Relaxed point defects in Y3As2Te (P-3m1)

Each is one defect in a periodic cell, named by the atoms that it adds and removes. Nearby atoms may have rearranged, and its site needn't be the most stable one. Unless it was free, the lattice is the bulk crystal's, which may come from another functional.

One interstitial Si atom (As24SiTe12Y36), relaxed in r2SCAN+rVV10 with the lattice free:
73
Lattice="0 0 10.4385 12.5036 7.219 0 -12.5036 7.219 0" pbc="T T T"
Y -8.344 7.223 0.029
Y -4.181 7.231 0.02
Y 0.002 7.205 0.029
Y 4.184 7.231 0.02
Y 8.348 7.223 0.029
Y -6.23 10.832 0.02
Y -2.087 10.806 0.02
Y 2.091 10.806 0.02
Y 6.234 10.832 0.02
Si 0.002 2.404 1.144
As -2.082 1.201 1.743
As -4.191 4.825 1.694
As 0.002 4.81 1.743
As 4.195 4.825 1.694
As -10.418 8.42 1.743
As -6.25 8.429 1.689
As -2.09 8.415 1.689
As 2.094 8.415 1.689
As 6.254 8.429 1.689
As -4.158 12.025 1.689
As 0.002 12 1.694
As 4.162 12.025 1.689
Y -4.174 2.41 3.202
Y -6.267 6.024 3.195
Y -2.091 6.017 3.202
Y 2.095 6.017 3.202
Y 6.271 6.024 3.195
Y -8.326 9.629 3.202
Y -4.166 9.623 3.2
Y 0.002 9.603 3.195
Y 4.17 9.623 3.2
Y -2.081 13.223 3.202
Y 2.085 13.223 3.202
Y 0.002 2.404 3.735
Te -6.257 3.615 5.233
Te 6.26 3.615 5.233
Te -8.337 7.218 5.241
Te -4.176 7.219 5.233
Te 0.002 7.214 5.241
Te 4.18 7.219 5.233
Te 8.34 7.218 5.241
Te -2.079 10.816 5.233
Te 2.082 10.816 5.233
Te -2.195 3.673 5.317
Te 2.199 3.673 5.317
Te 0.002 14.305 5.317
Y -4.22 4.842 7.309
Y 0.002 4.812 7.275
Y 4.224 4.842 7.309
Y -10.417 8.419 7.275
Y -6.242 8.423 7.267
Y -2.089 8.426 7.267
Y 2.093 8.426 7.267
Y 6.245 8.423 7.267
Y 10.42 8.419 7.275
Y -4.167 12.021 7.267
Y 0.002 11.967 7.309
Y 4.171 12.021 7.267
As 0.002 2.404 8.684
As -6.281 6.032 8.805
As -2.091 6.043 8.767
As 2.095 6.043 8.767
As 6.285 6.032 8.805
As -8.304 9.616 8.767
As -4.166 9.623 8.782
As 0.002 9.587 8.805
As 4.17 9.623 8.782
As 8.307 9.616 8.767
As -2.103 13.21 8.767
As 2.107 13.21 8.767
Y -2.2 3.675 10.377
Y 2.203 3.675 10.377
Y 0.002 14.3 10.377
